Relaxed surfaces of Sc3IrO7 (C2221)

Miller indices refer to the conventional cell with roughly a = 7.2 Å, b = 10.1 Å, c = 7.0 Å. A slab's termination, or an adsorbate's site, needn't be the most stable one. Unless it was free, the lattice is the bulk crystal's, which may come from another functional.

A (011) slab (8 Ir, 56 O and 24 Sc atoms), relaxed in r2SCAN with the first 38 atoms held:
88
Lattice="7.1554 0 0 0 12.1355 0 0 0 25.3378" pbc="T T F"
O 3.578 2.159 10.569
O 0 8.292 10.614
O 2.072 5.035 10.691
O 4.968 4.954 10.701
Sc 1.664 3.022 11.133
Sc 3.334 0.091 11.244
Ir 7.145 0.091 11.244
Sc 5.492 2.985 11.186
Sc 0.244 6.158 11.244
Ir 3.588 6.158 11.244
Sc 5.492 9.331 11.302
Sc 1.664 9.294 11.355
O 2.072 7.282 11.797
O 4.968 7.363 11.787
O 0 4.025 11.874
O 3.578 10.157 11.919
O 1.506 0.995 12.11
O 5.765 1.014 12.189
O 0 10.538 12.185
O 2.187 3.242 13.149
O 5.083 3.261 13.228
O 3.578 5.854 13.153
O 0 6.235 13.419
O 3.578 0.231 13.464
O 5.65 9.11 13.541
O 1.39 9.029 13.55
Sc 1.914 7.06 14.036
Sc 5.241 7.097 13.983
Ir 3.568 4.166 14.094
Sc 6.912 4.166 14.094
Ir 0.01 10.234 14.094
Sc 3.821 10.234 14.094
Sc 5.241 1.234 14.205
Sc 1.914 1.271 14.152
O 1.39 11.438 14.637
O 5.65 11.357 14.646
O 3.578 8.1 14.723
O 0 2.097 14.768
O 2.299 7.145 7.3
O 3.584 9.859 7.322
O 5.191 7.244 7.549
O 1.154 0.712 7.596
O 5.577 0.964 7.742
O 3.634 4.196 7.882
O 7.091 10.13 7.978
Ir 3.583 8.148 8.162
Ir 7.13 1.842 8.385
Sc 1.865 10.9 8.374
Sc 5.208 11.036 8.382
Sc 3.811 2.187 8.557
Sc 1.983 5.146 8.572
Sc 5.214 5.227 8.631
Sc 6.87 8.221 8.617
O 3.484 0.007 8.948
O 1.514 3.094 8.852
O 5.7 3.182 8.962
O 0.05 6.014 9.058
O 2.151 8.945 9.244
O 3.56 6.477 9.301
O 4.974 9.032 9.301
O 0.015 1.816 10.299
O 5.673 11.298 10.329
O 1.521 11.253 10.368
O 3.592 2.44 15.039
O 2.095 5.094 15.008
O 5.099 5.139 14.97
O 1.396 7.36 16.037
O 7.138 9.915 16.036
O 5.728 7.447 16.094
O 3.628 10.378 16.28
O 2.122 1.074 16.376
O 7.062 4.249 16.39
O 5.092 1.162 16.486
Sc 3.292 8.171 16.721
Sc 1.636 11.165 16.707
Sc 0.233 2.07 16.781
Sc 5.561 11.245 16.765
Ir 3.552 2.415 16.953
Sc 1.63 5.356 16.956
Sc 5.443 5.492 16.964
Ir 0.005 8.243 17.175
O 3.514 6.262 17.359
O 0.056 0.06 17.455
O 1.999 3.293 17.596
O 4.732 3.545 17.742
O 1.613 9.148 17.789
O 0.006 6.533 18.016
O 5.877 9.247 18.038

A (011) slab with CO added as an adsorbate (1 C, 8 Ir, 57 O and 24 Sc atoms), relaxed in r2SCAN with the first 44 atoms held:
90
Lattice="7.1554 0 0 0 12.1355 0 0 0 25.3378" pbc="T T F"
O 2.299 7.145 6.05
O 3.584 9.859 6.072
O 1.154 0.712 6.346
O 5.191 7.244 6.299
O 5.577 0.964 6.492
O 3.634 4.196 6.632
O 7.091 10.13 6.728
Ir 3.583 8.148 6.912
Ir 7.13 1.842 7.135
Sc 1.865 10.9 7.124
Sc 5.208 11.036 7.132
Sc 3.811 2.187 7.307
Sc 1.983 5.146 7.322
Sc 5.214 5.227 7.381
Sc 6.87 8.221 7.367
O 1.514 3.094 7.602
O 3.484 0.007 7.698
O 5.7 3.182 7.712
O 0.05 6.014 7.808
O 2.151 8.945 7.994
O 3.56 6.477 8.051
O 4.974 9.032 8.051
O 0.015 1.816 9.049
O 1.521 11.253 9.118
O 5.673 11.298 9.079
O 3.578 2.159 9.319
O 2.072 5.035 9.441
O 0 8.292 9.364
O 4.968 4.954 9.451
Sc 1.664 3.022 9.883
Sc 5.492 2.985 9.936
Sc 3.334 0.091 9.994
Ir 7.145 0.091 9.994
Sc 0.244 6.158 9.994
Ir 3.588 6.158 9.994
Sc 1.664 9.294 10.105
Sc 5.492 9.331 10.052
O 2.072 7.282 10.547
O 4.968 7.363 10.537
O 0 4.025 10.624
O 3.578 10.157 10.669
O 1.506 0.995 10.86
O 5.765 1.014 10.939
O 0 10.538 10.935
O 2.371 3.083 11.832
O 3.557 5.829 11.9
O 5.146 3.282 12.058
O 7.053 6.272 12.107
O 3.663 0.256 12.183
O 1.226 8.901 12.174
O 5.572 9.19 12.297
Sc 1.829 7.004 12.689
Sc 5.184 7.168 12.73
Sc 6.88 4.285 12.835
Ir 0.028 10.198 12.837
Sc 3.843 10.354 12.775
Sc 1.987 1.204 12.917
Ir 3.551 4.145 12.876
Sc 5.311 1.313 12.962
O 3.452 8.168 13.341
O 0.131 2.163 13.428
O 1.62 11.255 13.383
O 5.757 11.478 13.458
O 1.915 5.006 13.627
O 5.036 5.236 13.745
O 3.587 2.381 13.87
O 1.316 7.298 14.683
O 7.154 9.895 14.791
O 5.51 7.596 14.988
O 6.956 4.277 15.112
O 3.75 10.399 15.054
O 1.997 0.977 15.237
O 5.398 1.213 15.346
Sc 0.25 2.34 15.423
Sc 3.342 8.122 15.355
Sc 1.791 11.035 15.438
Sc 5.553 11.244 15.47
Sc 1.589 5.349 15.639
Sc 5.35 5.558 15.736
Ir 3.609 2.369 15.792
Ir 0.079 8.23 15.876
O 3.426 6.207 16.042
O 1.983 3.359 16.177
O 1.779 9.101 16.398
O 4.685 3.572 16.586
O 7.134 6.536 16.71
O 0.086 11.492 16.858
O 6.118 9.567 17.024
C 6.949 10.462 17.681
O 0.142 10.345 18.814

A (011) slab with CO added as an adsorbate (1 C, 8 Ir, 57 O and 24 Sc atoms, net moment 2 μB), relaxed in r2SCAN with the first 44 atoms held:
90
Lattice="7.1554 0 0 0 12.1355 0 0 0 25.3378" pbc="T T F"
O 2.299 7.145 6.05
O 3.584 9.859 6.072
O 1.154 0.712 6.346
O 5.191 7.244 6.299
O 5.577 0.964 6.492
O 3.634 4.196 6.632
O 7.091 10.13 6.728
Ir 3.583 8.148 6.912
Ir 7.13 1.842 7.135
Sc 1.865 10.9 7.124
Sc 5.208 11.036 7.132
Sc 3.811 2.187 7.307
Sc 1.983 5.146 7.322
Sc 5.214 5.227 7.381
Sc 6.87 8.221 7.367
O 1.514 3.094 7.602
O 3.484 0.007 7.698
O 5.7 3.182 7.712
O 0.05 6.014 7.808
O 2.151 8.945 7.994
O 3.56 6.477 8.051
O 4.974 9.032 8.051
O 0.015 1.816 9.049
O 1.521 11.253 9.118
O 5.673 11.298 9.079
O 3.578 2.159 9.319
O 2.072 5.035 9.441
O 0 8.292 9.364
O 4.968 4.954 9.451
Sc 1.664 3.022 9.883
Sc 5.492 2.985 9.936
Sc 3.334 0.091 9.994
Ir 7.145 0.091 9.994
Sc 0.244 6.158 9.994
Ir 3.588 6.158 9.994
Sc 1.664 9.294 10.105
Sc 5.492 9.331 10.052
O 2.072 7.282 10.547
O 4.968 7.363 10.537
O 0 4.025 10.624
O 3.578 10.157 10.669
O 1.506 0.995 10.86
O 5.765 1.014 10.939
O 0 10.538 10.935
O 2.366 3.143 11.825
O 3.536 5.828 11.883
O 5.149 3.284 12.047
O 7.056 6.249 12.122
O 3.661 0.253 12.2
O 1.225 8.895 12.194
O 5.578 9.16 12.304
Sc 1.815 6.987 12.723
Sc 5.195 7.144 12.747
Ir 0.014 10.184 12.823
Sc 3.842 10.354 12.841
Sc 2.024 1.237 12.909
Ir 3.569 4.15 12.864
Sc 6.916 4.233 12.924
Sc 5.287 1.303 12.998
O 3.45 8.126 13.345
O 1.567 11.259 13.333
O 5.745 11.428 13.44
O 0.128 2.055 13.465
O 1.947 4.975 13.625
O 4.985 5.186 13.721
O 3.633 2.522 13.897
O 1.302 7.265 14.697
O 7.146 9.845 14.75
O 5.606 7.479 14.853
O 6.967 4.269 15.027
O 3.711 10.322 15.031
O 2.219 0.906 15.074
O 5.171 1.102 15.248
Sc 3.268 8.108 15.363
Sc 1.691 11.046 15.429
Sc 0.319 1.987 15.494
Sc 5.627 11.198 15.531
Sc 1.574 5.243 15.653
Sc 5.351 5.441 15.748
Ir 3.575 2.168 15.91
Ir 7.147 8.178 15.889
O 3.414 6.214 16.03
O 1.876 3.227 16.157
O 0.146 12.125 16.194
O 4.682 3.64 16.363
O 1.65 9.049 16.452
O 7.121 6.48 16.736
O 5.971 9.231 16.826
C 3.544 1.558 17.628
O 3.524 1.143 18.698

A (011) slab (8 Ir, 56 O and 24 Sc atoms, net moment 2 μB), relaxed in r2SCAN with the first 44 atoms held:
88
Lattice="7.1554 0 0 0 12.1355 0 0 0 25.3378" pbc="T T F"
O 2.299 7.145 6.05
O 3.584 9.859 6.072
O 1.154 0.712 6.346
O 5.191 7.244 6.299
O 5.577 0.964 6.492
O 3.634 4.196 6.632
O 7.091 10.13 6.728
Ir 3.583 8.148 6.912
Ir 7.13 1.842 7.135
Sc 1.865 10.9 7.124
Sc 5.208 11.036 7.132
Sc 3.811 2.187 7.307
Sc 1.983 5.146 7.322
Sc 5.214 5.227 7.381
Sc 6.87 8.221 7.367
O 1.514 3.094 7.602
O 3.484 0.007 7.698
O 5.7 3.182 7.712
O 0.05 6.014 7.808
O 2.151 8.945 7.994
O 3.56 6.477 8.051
O 4.974 9.032 8.051
O 0.015 1.816 9.049
O 1.521 11.253 9.118
O 5.673 11.298 9.079
O 3.578 2.159 9.319
O 2.072 5.035 9.441
O 0 8.292 9.364
O 4.968 4.954 9.451
Sc 1.664 3.022 9.883
Sc 5.492 2.985 9.936
Sc 3.334 0.091 9.994
Ir 7.145 0.091 9.994
Sc 0.244 6.158 9.994
Ir 3.588 6.158 9.994
Sc 1.664 9.294 10.105
Sc 5.492 9.331 10.052
O 2.072 7.282 10.547
O 4.968 7.363 10.537
O 0 4.025 10.624
O 3.578 10.157 10.669
O 1.506 0.995 10.86
O 5.765 1.014 10.939
O 0 10.538 10.935
O 2.361 3.115 11.816
O 3.547 5.832 11.884
O 5.153 3.291 12.046
O 7.057 6.258 12.124
O 3.662 0.249 12.192
O 1.23 8.904 12.202
O 5.578 9.17 12.311
Sc 1.821 6.99 12.72
Sc 5.196 7.141 12.744
Ir 0.013 10.189 12.827
Sc 3.845 10.365 12.835
Sc 1.999 1.224 12.88
Ir 3.56 4.154 12.855
Sc 6.901 4.245 12.918
Sc 5.317 1.302 12.959
O 1.566 11.273 13.345
O 3.455 8.137 13.353
O 5.747 11.452 13.445
O 0.131 2.078 13.452
O 1.929 4.992 13.629
O 5.013 5.198 13.742
O 3.619 2.473 13.826
O 1.31 7.293 14.705
O 7.132 9.88 14.763
O 5.604 7.498 14.876
O 3.715 10.362 15.036
O 2.215 1.001 15.081
O 6.964 4.237 15.088
O 5.208 1.23 15.245
Sc 3.282 8.134 15.359
Sc 1.703 11.11 15.426
Sc 0.312 2.021 15.486
Sc 5.614 11.283 15.519
Sc 1.563 5.299 15.648
Ir 3.598 2.407 15.722
Sc 5.369 5.479 15.746
Ir 7.154 8.218 15.897
O 3.43 6.219 16.027
O 0.142 0.029 16.183
O 1.945 3.281 16.237
O 1.656 9.086 16.449
O 4.668 3.593 16.585
O 7.123 6.496 16.726
O 5.983 9.255 16.847

A (011) slab (8 Ir, 56 O and 24 Sc atoms), relaxed in r2SCAN+rVV10 with the first 38 atoms held:
88
Lattice="7.1196 0 0 0 12.1079 0 0 0 25.3073" pbc="T T F"
O 3.56 4.196 10.6
O 0 10.195 10.561
O 1.4 0.877 10.69
O 5.62 0.948 10.68
Sc 5.217 11.047 11.122
Ir 0.01 2.071 11.231
Sc 3.775 2.071 11.231
Ir 3.55 8.125 11.231
Sc 6.904 8.125 11.231
Sc 1.903 11.013 11.17
Sc 1.903 5.237 11.293
Sc 5.217 5.203 11.341
O 5.62 3.194 11.783
O 1.4 3.265 11.773
O 0 6.056 11.902
O 3.56 12.054 11.863
O 5.059 9.027 12.098
O 3.56 6.437 12.169
O 2.16 9.043 12.168
O 0 1.768 13.139
O 5.719 11.27 13.139
O 1.499 11.286 13.209
O 3.56 2.149 13.405
O 0 8.259 13.444
O 4.96 4.94 13.534
O 2.061 5.011 13.525
Sc 1.657 3.002 13.966
Sc 5.463 2.968 14.014
Sc 3.344 0.08 14.076
Ir 7.11 0.08 14.076
Sc 0.215 6.134 14.076
Ir 3.57 6.134 14.076
Sc 5.463 9.299 14.137
Sc 1.657 9.266 14.185
O 2.061 7.257 14.627
O 4.96 7.328 14.617
O 0 4.009 14.707
O 3.56 10.118 14.746
O 5.829 3.056 7.298
O 0.002 5.771 7.316
O 1.607 3.158 7.535
O 4.717 8.748 7.575
O 1.986 8.998 7.724
O 0.056 0.121 7.86
O 3.493 6.043 7.967
Ir 0.002 4.058 8.154
Sc 5.414 6.81 8.361
Sc 1.619 6.939 8.37
Ir 3.536 9.869 8.375
Sc 0.213 10.22 8.544
Sc 1.632 1.144 8.615
Sc 5.531 1.067 8.561
Sc 3.295 4.129 8.605
O 5.08 11.113 8.843
O 7.024 8.054 8.939
O 3.609 1.928 9.045
O 2.111 11.211 8.951
O 5.686 4.847 9.232
O 7.104 2.39 9.291
O 1.387 4.936 9.292
O 2.066 7.204 10.323
O 3.572 9.849 10.289
O 5.074 7.155 10.354
O 5.626 1.001 14.984
O 1.514 1.05 14.953
O 0.012 10.464 15.018
O 4.946 3.269 16.015
O 3.544 5.815 16.017
O 2.127 3.358 16.076
O 0.05 6.277 16.262
O 3.464 0.15 16.369
O 5.671 9.102 16.356
O 1.52 9.199 16.464
Sc 6.855 4.076 16.702
Sc 1.971 7.138 16.746
Sc 5.192 7.061 16.692
Sc 3.773 10.092 16.763
Sc 5.179 1.266 16.937
Sc 1.854 1.395 16.946
Ir 7.096 10.444 16.932
Ir 3.562 4.147 17.154
O 7.053 2.162 17.34
O 3.616 8.084 17.447
O 5.546 11.315 17.583
O 1.157 11.565 17.732
O 5.167 5.047 17.773
O 3.561 2.434 17.992
O 2.269 5.149 18.009

A (001) slab (8 Ir, 56 O and 24 Sc atoms), relaxed in r2SCAN+rVV10 with the first 32 atoms held:
88
Lattice="7.1196 0 0 0 9.9186 0 0 0 29.2703" pbc="T T F"
O 3.56 0.846 12.899
O 0 1.311 12.899
Sc 1.903 2.331 12.928
Sc 5.217 2.331 12.87
O 3.56 3.581 12.899
O 0 5.805 12.899
O 3.56 6.27 12.899
Sc 1.657 7.29 12.87
Sc 5.463 7.29 12.928
O 0 8.54 12.899
O 1.499 3.723 14.443
O 5.719 3.671 14.394
O 2.16 8.63 14.394
O 5.059 8.683 14.443
Ir 3.55 0 14.635
Sc 6.904 0 14.635
Sc 3.344 4.959 14.635
Ir 7.11 4.959 14.635
O 5.059 1.236 14.828
O 1.499 6.195 14.828
O 2.16 1.289 14.876
O 5.719 6.248 14.876
Sc 5.463 2.629 16.342
Sc 1.903 7.588 16.342
O 0 1.379 16.371
Sc 1.657 2.629 16.4
O 3.56 3.649 16.371
O 0 4.114 16.371
O 3.56 6.338 16.371
Sc 5.217 7.588 16.4
O 0 8.608 16.371
O 3.56 9.073 16.371
O 5.093 8.783 7.682
Ir 3.609 0.247 7.833
O 5.174 1.362 7.801
O 2.5 1.672 7.755
O 1.755 9.073 7.758
Sc 6.917 9.83 8.064
O 0.036 4.063 9.28
O 0.14 1.333 9.433
Sc 1.859 7.763 9.446
O 3.49 9.157 9.433
Sc 5.536 2.647 9.47
Sc 1.75 2.76 9.514
O 3.409 6.5 9.535
Sc 5.044 7.63 9.543
O 6.977 8.549 9.63
O 3.678 3.5 9.665
O 5.113 1.201 10.948
O 5.568 6.155 10.892
O 1.257 6.317 10.854
O 2.11 1.291 10.975
Ir 0.021 4.945 11.061
Sc 3.768 4.947 11.113
Ir 3.563 0.052 11.169
Sc 0.172 0.023 11.258
O 1.494 3.72 11.364
O 5.74 3.686 11.412
O 4.832 8.584 11.442
O 2.026 8.732 11.353
O 1.273 6.294 17.828
O 5.054 1.239 17.907
O 2.18 1.273 17.859
O 5.586 6.146 17.918
Sc 3.732 4.936 18.012
Ir 0.003 4.907 18.101
Sc 0.208 0.012 18.158
Ir 3.581 0.014 18.209
O 5.669 3.669 18.296
O 1.554 3.759 18.322
O 4.817 8.561 18.416
O 2.008 8.723 18.379
O 0.118 1.459 19.605
O 3.417 6.329 19.64
Sc 1.485 7.248 19.728
O 6.969 8.378 19.736
Sc 5.31 2.199 19.756
Sc 1.976 2.313 19.8
O 3.7 3.626 19.837
O 7.05 5.721 19.838
Sc 5.419 7.115 19.824
O 3.596 0.897 19.991
Sc 3.357 5.048 21.207
Ir 0.049 4.712 21.437
O 6.06 3.287 21.516
O 1.614 3.597 21.469
O 5.315 5.805 21.513
O 1.533 6.095 21.588

A (011) slab (12 Ir, 84 O and 36 Sc atoms), relaxed in r2SCAN+rVV10 with the first 58 atoms held:
132
Lattice="7.1196 0 0 0 12.1079 0 0 0 30.9959" pbc="T T F"
O 5.62 3.194 11.783
O 1.4 3.265 11.773
O 0 6.056 11.902
O 3.56 12.054 11.863
O 5.059 9.027 12.098
O 3.56 6.437 12.169
O 2.16 9.043 12.168
O 0 1.768 13.139
O 5.719 11.27 13.139
O 1.499 11.286 13.209
O 3.56 2.149 13.405
O 0 8.259 13.444
O 4.96 4.94 13.534
O 2.061 5.011 13.525
Sc 1.657 3.002 13.966
Sc 5.463 2.968 14.014
Sc 3.344 0.08 14.076
Ir 7.11 0.08 14.076
Sc 0.215 6.134 14.076
Ir 3.57 6.134 14.076
Sc 5.463 9.299 14.137
Sc 1.657 9.266 14.185
O 2.061 7.257 14.627
O 4.96 7.328 14.617
O 0 4.009 14.707
O 3.56 10.118 14.746
O 1.499 0.982 14.942
O 5.719 0.997 15.012
O 0 10.499 15.013
O 2.16 3.225 15.984
O 3.56 5.831 15.983
O 5.059 3.24 16.054
O 0 6.212 16.25
O 3.56 0.213 16.289
O 1.4 9.003 16.378
O 5.62 9.074 16.369
Sc 5.217 7.064 16.811
Ir 3.55 4.142 16.92
Sc 6.904 4.142 16.92
Sc 1.903 7.031 16.859
Ir 0.01 10.196 16.92
Sc 3.775 10.196 16.92
Sc 5.217 1.221 17.029
Sc 1.903 1.254 16.982
O 5.62 11.319 17.471
O 1.4 11.39 17.462
O 0 2.073 17.59
O 3.56 8.071 17.552
O 5.059 5.044 17.787
O 3.56 2.454 17.857
O 2.16 5.06 17.856
O 5.719 7.288 18.828
O 0 9.893 18.827
O 1.499 7.303 18.898
O 0 4.276 19.133
O 3.56 10.274 19.094
O 2.061 1.028 19.213
O 4.96 0.957 19.223
O 5.884 3.059 7.259
O 7.112 5.799 7.339
O 4.692 8.726 7.549
O 1.634 3.189 7.571
O 1.972 9 7.746
O 0.081 0.123 7.872
O 3.467 6.06 8.01
Ir 0.007 4.067 8.162
Sc 5.396 6.806 8.358
Sc 1.594 6.936 8.383
Ir 3.541 9.857 8.371
Sc 5.548 1.05 8.562
Sc 1.658 1.165 8.614
Sc 0.227 10.237 8.578
Sc 3.299 4.141 8.682
O 5.118 11.067 8.84
O 2.15 11.223 8.947
O 3.648 1.94 9.042
O 6.998 8.069 8.968
O 5.631 4.828 9.218
O 7.099 2.406 9.285
O 1.355 4.959 9.335
O 3.578 9.838 10.283
O 2.02 7.231 10.356
O 5.054 7.152 10.357
O 5.652 0.9 10.646
O 0.054 10.218 10.61
O 1.449 0.913 10.655
O 3.517 4.174 10.682
Sc 5.232 11.013 11.129
Ir 0.02 2.104 11.225
Ir 3.542 8.121 11.224
Sc 6.937 8.091 11.233
Sc 1.935 11.035 11.184
Sc 3.797 2.008 11.258
Sc 5.222 5.191 11.338
Sc 1.862 5.267 11.344
Sc 0.237 2.215 19.738
Sc 1.663 11.139 19.658
Sc 5.422 11.064 19.652
Ir 3.58 2.119 19.771
Sc 5.495 5.295 19.812
Sc 3.377 8.239 19.763
Ir 7.101 8.209 19.772
Sc 1.672 5.317 19.867
O 7.077 0.048 20.313
O 2.093 3.323 20.35
O 5.009 3.309 20.341
O 3.614 6.112 20.386
O 5.579 9.099 20.64
O 1.494 9.178 20.639
O 0.018 6.492 20.713
O 3.539 1.816 21.711
O 4.915 11.371 21.661
O 2.071 11.502 21.778
O 0.088 2.282 21.954
O 5.71 5.107 22.049
O 3.438 8.261 22.028
O 1.559 5.264 22.156
Sc 6.859 0.081 22.314
Sc 5.218 3.057 22.382
Sc 1.989 3.172 22.434
Sc 3.787 6.093 22.418
Ir 7.101 6.473 22.625
Sc 5.154 9.394 22.612
Sc 1.837 9.525 22.638
Ir 3.567 0.156 22.834
O 7.027 10.27 22.986
O 3.641 4.1 23.124
O 5.532 7.33 23.25
O 5.194 1.033 23.425
O 1.132 7.604 23.448
O 2.324 1.164 23.737
O 3.552 10.531 23.657
